Relaxed structures from a DFT study of these cases:
- the reaction Hf(CH3)3* + Cl* → Hf vacancy + HfCl(CH3)3(g) at a top Hf atom (originally bonded to 4 O and 3 Cl) on chlorinated monoclinic HfO2(-111), with 9.2 Cl per nm²
- the reaction Hf(CH3)2* + Cl* + CH4(g) → Hf(CH3)3* + HCl(g) at a top Hf atom (originally bonded to 4 O and 3 Cl) on chlorinated monoclinic HfO2(-111), with 9.2 Cl per nm²
- a top Hf atom (originally bonded to 4 O and 3 Cl) carrying 3 CH3 (the surface has 3 Cl fewer) on chlorinated monoclinic HfO2(-111), with 9.2 Cl per nm²
- a top Hf atom (originally bonded to 4 O and 3 Cl) carrying 2 CH3 (the surface has 2 Cl fewer) on chlorinated monoclinic HfO2(-111), with 9.2 Cl per nm²
- the reaction Hf* + 4 Cl* + 3 CH4(g) → Hf vacancy + HfCl(CH3)3(g) + 3 HCl(g) at a top Hf atom (originally bonded to 4 O and 3 Cl) on chlorinated monoclinic HfO2(-111), with 9.2 Cl per nm²
- the reaction Hf* + 4 Cl* → Hf vacancy + HfCl4(g) at a top Hf atom (originally bonded to 4 O and 3 Cl) on chlorinated monoclinic HfO2(-111), with 9.2 Cl per nm²

They can include metastable forms and reference structures, such as a clean host or a free molecule. Learned potentials proposed many of the starting structures, and made any amorphous part.

A molecule (3 C, 1 Cl, 9 H and 1 Hf atoms), relaxed in r2SCAN+rVV10:
14
pbc="F F F"
Hf -0.401 -0.394 -0.33
Cl -1.841 -1.807 -1.513
C -1.027 1.69 -0.412
H -2.05 1.832 -0.046
H -0.369 2.314 0.206
H -0.988 2.089 -1.432
C -0.275 -0.91 1.782
H -1.231 -0.765 2.298
H 0.023 -1.953 1.937
H 0.467 -0.28 2.287
C 1.638 -0.45 -1.093
H 1.691 -0.21 -2.161
H 2.265 0.278 -0.564
H 2.098 -1.435 -0.958
